Relaxed structures: I-4 ZnGa2Se4(100) on P43212 ZnP2(001)

2 cells of ZnGa2Se4(100) on 5 of ZnP2(001), with [001] along [120]; the film is strained by +3.5% and +1.8% in the plane and −2.7% along its normal. The learned potential PET-MAD placed the film on the substrate, for up to three pairs of terminations. DFT then relaxed up to 6 Å on each side of the interface, with the rest of the substrate held and the rest of the film rigid, and the same atoms of each slab alone.

The strained slab of I-4 ZnGa2Se4(100) alone (28 Ga, 56 Se and 14 Zn atoms), relaxed in r2SCAN+rVV10:
98
Lattice="5.0366 10.0732 0 -10.0732 5.0366 0 0 0 33.6" pbc="T T F"
Se 2.182 6.322 7.174
Se -2.854 8.84 7.174
Se -1.721 5.07 7.296
Se -6.758 7.588 7.296
Ga -2.291 7.041 8.512
Ga -7.327 9.559 8.512
Zn 1.563 7.625 8.985
Zn -3.474 10.143 8.985
Ga -1.111 3.773 9.084
Ga -6.148 6.291 9.084
Se -2.95 2.475 9.924
Se -7.987 4.993 9.924
Se 3.449 8.88 9.966
Se -1.588 11.398 9.966
Se 0.942 3.881 10.181
Se -4.095 6.399 10.181
Se -0.497 7.514 10.188
Se -5.534 10.032 10.188
Zn -3.603 4.357 11.437
Zn -8.639 6.875 11.437
Ga -0.988 9.52 11.412
Ga 2.752 10.714 11.401
Ga -6.024 12.038 11.412
Ga -2.284 13.233 11.401
Se -1.593 5.093 12.699
Se 2.082 6.308 12.677
Se -6.63 7.612 12.699
Se -2.955 8.826 12.677
Se 0.843 10.229 12.823
Se -4.194 12.747 12.823
Se -0.428 1.19 12.868
Se -5.465 3.708 12.868
Ga -1.023 3.202 14.095
Ga -6.059 5.72 14.095
Ga -2.293 6.967 14.109
Zn 1.474 8.214 14.099
Ga -7.329 9.485 14.109
Zn -3.562 10.732 14.099
Se -2.974 2.513 15.361
Se -8.01 5.032 15.361
Se 3.46 8.892 15.39
Se -1.576 11.411 15.39
Se 0.819 3.916 15.507
Se -4.218 6.435 15.507
Se -0.398 7.513 15.54
Se -5.434 10.032 15.54
Zn -3.562 4.436 16.791
Zn -8.599 6.954 16.791
Ga -1.023 9.498 16.787
Ga 2.744 10.745 16.8
Ga -6.059 12.016 16.787
Ga -2.293 13.263 16.8
Se -1.577 5.115 18.081
Se 2.063 6.291 18.052
Se -6.613 7.633 18.081
Se -2.974 8.809 18.052
Se -0.398 1.218 18.231
Se -5.434 3.736 18.231
Se 0.819 10.212 18.198
Se -4.218 12.73 18.198
Ga -1.023 3.202 19.478
Ga -6.059 5.72 19.478
Ga -2.293 6.967 19.492
Zn 1.474 8.214 19.482
Ga -7.329 9.485 19.492
Zn -3.562 10.732 19.482
Se -2.974 2.513 20.744
Se -8.01 5.032 20.744
Se 3.46 8.892 20.773
Se -1.576 11.411 20.773
Se 0.82 3.896 20.892
Se -4.216 6.414 20.892
Se -0.4 7.543 20.918
Se -5.436 10.062 20.918
Zn -3.586 4.384 22.174
Zn -8.622 6.902 22.174
Ga -1.032 9.529 22.188
Ga 2.718 10.736 22.185
Ga -6.068 12.047 22.188
Ga -2.318 13.255 22.185
Se -1.655 5.196 23.43
Se 2.102 6.228 23.424
Se -6.691 7.715 23.43
Se -2.934 8.747 23.424
Se 0.829 10.201 23.625
Se -4.208 12.719 23.625
Se -0.443 1.229 23.67
Se -5.48 3.747 23.67
Ga -0.529 3.467 24.533
Ga -5.566 5.986 24.533
Zn 0.957 7.955 24.62
Zn -4.079 10.473 24.62
Ga -2.241 7.02 25.093
Ga -7.277 9.538 25.093
Se 0.869 3.788 26.325
Se -4.167 6.307 26.325
Se -0.455 7.655 26.428
Se -5.491 10.173 26.428
